Relaxed structures: SrCaSn6

Films of SrCaSn6 were cut with (0001) or (10-11) faces. Each has the bulk's composition, and bare surfaces. Indices refer to the conventional cell of the ordered crystal (R-3m). The in-plane lattice was held at the bulk's, and all atoms relaxed.

SrCaSn6 (R-3m), relaxed in PBEsol (VASP):
{"group": "R-3m", "cell": {"a": 6.767, "c": 32.769}, "sites": [["Ca", "6c", 0, 0, 0.3701], ["Sn", "18h", 0.0137, 0.5068, 0.2096], ["Sn", "18h", 0.0298, 0.5149, 0.6242], ["Sr", "6c", 0, 0, 0.208]]}

The (0001) surface of SrCaSn6 (R-3m), 10.9 Å film, relaxed in r2SCAN (VASP):
16
Lattice="6.8299 0 0 -3.4149 5.9149 0 0 0 21.2128" pbc="T T F"
Sr 0 0 6.26
Sn 3.415 0.184 6.594
Sn 1.866 2.866 6.594
Sn 4.963 2.866 6.594
Sn 0 2.196 9.007
Sn -1.513 4.817 9.007
Sn 1.513 4.817 9.007
Ca 3.415 1.972 9.685
Ca 0 0 11.527
Sn -1.513 3.069 12.205
Sn 1.513 3.069 12.205
Sn 0 5.691 12.205
Sn 0 1.788 14.619
Sn -1.866 5.021 14.619
Sn 1.866 5.021 14.619
Sr 3.415 1.972 14.953

The (0001) surface of SrCaSn6 (R-3m), 10.9 Å film, relaxed in PBEsol (VASP):
16
Lattice="6.7671 0 0 -3.3836 5.8605 0 0 0 21.2128" pbc="T T F"
Sr 0 0 6.402
Sn 3.384 0.124 6.616
Sn 1.799 2.868 6.616
Sn 4.968 2.868 6.616
Sn 0 2.152 9.096
Sn -1.52 4.784 9.096
Sn 1.52 4.784 9.096
Ca 3.384 1.954 9.61
Ca 0 0 11.603
Sn -1.52 3.03 12.117
Sn 1.52 3.03 12.117
Sn 0 5.662 12.117
Sn 0 1.83 14.596
Sn -1.799 4.946 14.596
Sn 1.799 4.946 14.596
Sr 3.384 1.954 14.811

The (10-11) surface of SrCaSn6 (R-3m), 11.5 Å film, relaxed in r2SCAN (VASP):
32
Lattice="6.8299 0 0 -3.4149 11.5329 0 0 0 23.0393" pbc="T T F"
Sn 0 9.322 6.578
Ca 3.415 9.477 6.893
Sn -1.537 6.683 7.032
Sn 1.537 6.683 7.032
Sr 0 3.543 7.426
Sn 3.415 3.044 7.538
Sn 1.894 0.448 7.953
Sn 4.936 0.448 7.953
Sn -1.514 8.747 9.371
Sn 1.514 8.747 9.371
Sr 3.415 5.742 9.805
Sn 0 6.027 9.904
Sn 1.705 2.699 10.266
Sn 5.125 2.699 10.266
Sn 3.415 0.061 10.659
Ca 3.415 11.185 10.71
Ca 0 8.664 12.329
Sn 3.415 8.255 12.38
Sn 1.705 5.618 12.773
Sn 5.125 5.618 12.773
Sn 0 2.289 13.135
Sr 3.415 2.574 13.235
Sn -1.901 11.102 13.668
Sn 1.901 11.102 13.668
Sn -1.894 7.868 15.086
Sn 1.894 7.868 15.086
Sn 3.415 5.272 15.502
Sr 0 4.773 15.613
Sn 1.537 1.633 16.007
Sn 5.293 1.633 16.007
Ca 0 10.372 16.146
Sn 3.415 10.527 16.461

The (10-11) surface of SrCaSn6 (R-3m), 11.5 Å film, relaxed in PBEsol (VASP):
32
Lattice="6.7671 0 0 -3.3836 11.0964 0 0 0 23.0393" pbc="T T F"
Sn 0 8.893 6.603
Ca 3.384 8.996 6.868
Sn -1.6 6.224 7.092
Sn 1.6 6.224 7.092
Sr 0 3.227 7.304
Sn 3.384 3.203 7.549
Sn 1.881 0.39 7.93
Sn 4.887 0.39 7.93
Sn -1.506 8.448 9.376
Sn 1.506 8.448 9.376
Sn 0 5.634 9.881
Sr 3.384 5.656 9.978
Sn 1.648 2.716 10.219
Sn 5.119 2.716 10.219
Sn 3.384 0.019 10.623
Ca 3.384 10.88 10.734
Ca 0 8.218 12.305
Sn 3.384 7.982 12.416
Sn 1.648 5.285 12.821
Sn 5.119 5.285 12.821
Sr 3.384 2.346 13.062
Sn 0 2.368 13.158
Sn -1.878 10.65 13.663
Sn 1.878 10.65 13.663
Sn -1.881 7.611 15.11
Sn 1.881 7.611 15.11
Sn 3.384 4.798 15.49
Sr 0 4.775 15.735
Sn 1.6 1.777 15.948
Sn 5.167 1.777 15.948
Ca 0 10.101 16.171
Sn 3.384 10.204 16.436
